Relaxed structures: Pm-3m Sc3InN(110) on Fm-3m TaN(100)

2 cells of Sc3InN(110) on 6 of TaN(100), with [1-10] along [011]; the film is strained by +4.5% and −1.5% in the plane and −0.8% along its normal. The learned potential PET-MAD placed the film on the substrate, for up to three pairs of terminations. DFT then relaxed up to 6 Å on each side of the interface, with the rest of the substrate held and the rest of the film rigid, and the same atoms of each slab alone.

The interface (8 In, 44 N, 24 Sc and 36 Ta atoms), relaxed in r2SCAN+rVV10:
112
Lattice="6.2063 0 0 0 9.3095 0 0 0 38.4" pbc="T T F"
N 2.826 3.003 6.581
N 5.929 3.003 6.581
N 2.826 6.106 6.581
N 5.929 6.106 6.581
N 2.826 9.209 6.581
N 5.929 9.209 6.581
Ta 1.272 1.448 6.942
Ta 4.376 1.448 6.942
Ta 1.272 4.551 6.942
Ta 4.376 4.551 6.942
Ta 1.272 7.654 6.942
Ta 4.376 7.654 6.942
Ta 2.865 3.025 8.868
Ta 5.969 3.025 8.868
Ta 2.865 6.128 8.868
Ta 5.969 6.128 8.868
Ta 2.865 9.231 8.868
Ta 5.969 9.231 8.868
N 1.314 1.476 9.119
N 4.418 1.476 9.119
N 1.314 4.58 9.119
N 4.418 4.58 9.119
N 1.314 7.683 9.119
N 4.418 7.683 9.119
N 2.802 3.011 11.123
N 5.905 3.011 11.123
N 2.802 6.114 11.123
N 5.905 6.114 11.123
N 2.802 9.217 11.123
N 5.905 9.217 11.123
Ta 1.259 1.462 11.334
Ta 4.362 1.462 11.334
Ta 1.259 4.565 11.334
Ta 4.362 4.565 11.334
Ta 1.259 7.668 11.334
Ta 4.362 7.668 11.334
Ta 5.947 2.964 13.321
Ta 3.014 3.102 13.339
Ta 2.994 6.07 13.329
Ta 6.01 6.247 13.312
Ta 6.109 9.235 13.337
Ta 2.744 9.267 13.314
N 1.323 4.578 13.525
N 4.435 7.779 13.547
N 4.442 1.379 13.554
N 1.382 1.6 13.59
N 4.593 4.626 13.551
N 1.42 7.612 13.604
N 2.817 9.258 15.529
N 5.966 2.924 15.649
N 2.971 3.026 15.573
N 2.971 6.14 15.573
N 6.042 9.23 15.642
Ta 1.274 4.585 15.726
Ta 4.576 4.582 15.73
N 5.974 6.257 15.658
Ta 4.406 1.355 15.792
Ta 1.36 1.497 15.833
Ta 1.388 7.687 15.841
Ta 4.39 7.811 15.788
Ta 2.765 3.185 17.726
Ta 2.764 5.988 17.731
Ta 2.845 9.237 17.841
N 4.479 1.556 17.852
Ta 6.152 3.2 17.878
N 4.455 4.593 17.879
Ta 6.156 5.977 17.879
N 4.482 7.618 17.852
Ta 6.2 9.25 17.866
N 1.383 1.564 18.107
N 1.372 7.612 18.109
N 1.498 4.586 18.711
Sc 4.119 1.888 19.934
Sc 4.122 7.283 19.933
Sc 2.215 4.577 20.77
In 5.338 4.582 21.152
Sc 2.228 9.237 21.182
N 2.447 2.171 21.327
N 2.448 7 21.327
In 5.506 9.24 21.427
Sc 0.776 2.332 22.62
Sc 0.776 6.834 22.617
Sc 3.864 2.304 22.868
Sc 3.864 6.862 22.867
In 2.389 4.584 24.349
Sc 5.513 4.583 24.342
Sc 5.532 9.238 24.341
N 5.519 2.278 24.359
N 5.52 6.889 24.358
In 2.408 9.238 24.37
Sc 0.882 2.256 25.909
Sc 3.985 2.257 25.909
Sc 0.882 6.911 25.909
Sc 3.985 6.911 25.909
Sc 2.423 4.583 27.448
Sc 2.423 9.238 27.448
N 2.417 2.254 27.459
In 5.49 4.582 27.459
N 2.417 6.909 27.459
In 5.49 9.237 27.459
Sc 0.749 2.257 28.876
Sc 0.749 6.911 28.876
Sc 3.818 2.257 29.22
Sc 3.818 6.911 29.22
In 2.272 4.581 30.502
In 2.272 9.236 30.502
N 5.591 2.249 30.552
Sc 5.404 4.586 30.611
N 5.591 6.903 30.552
Sc 5.404 9.241 30.611
Sc 1.013 2.256 31.785
Sc 1.013 6.91 31.785

The strained slab of Pm-3m Sc3InN(110) alone (8 In, 8 N and 24 Sc atoms), relaxed in r2SCAN+rVV10:
40
Lattice="6.2063 0 0 0 9.3095 0 0 0 25.6" pbc="T T F"
Sc 4.015 2.244 6.837
Sc 4.015 6.898 6.837
N 2.454 2.241 8.12
Sc 2.294 4.573 8.121
In 5.374 4.571 8.145
N 2.454 6.896 8.12
Sc 2.294 9.228 8.121
In 5.374 9.226 8.145
Sc 0.694 2.244 9.491
Sc 0.694 6.899 9.49
Sc 3.841 2.245 9.796
Sc 3.841 6.899 9.796
N 5.486 2.244 11.233
In 2.35 4.571 11.237
Sc 5.484 4.572 11.245
N 5.486 6.899 11.233
In 2.35 9.226 11.237
Sc 5.484 9.226 11.245
Sc 0.847 2.244 12.802
Sc 3.95 2.245 12.802
Sc 0.847 6.899 12.802
Sc 3.95 6.9 12.802
Sc 2.388 4.571 14.341
Sc 2.388 9.226 14.341
N 2.382 2.242 14.351
In 5.455 4.57 14.351
N 2.382 6.897 14.351
In 5.455 9.225 14.351
Sc 0.714 2.245 15.769
Sc 0.714 6.9 15.769
Sc 3.783 2.245 16.113
Sc 3.783 6.899 16.113
N 5.556 2.237 17.445
In 2.237 4.569 17.395
N 5.556 6.891 17.445
In 2.237 9.224 17.395
Sc 5.37 4.574 17.504
Sc 5.37 9.229 17.504
Sc 0.978 2.244 18.677
Sc 0.978 6.898 18.677
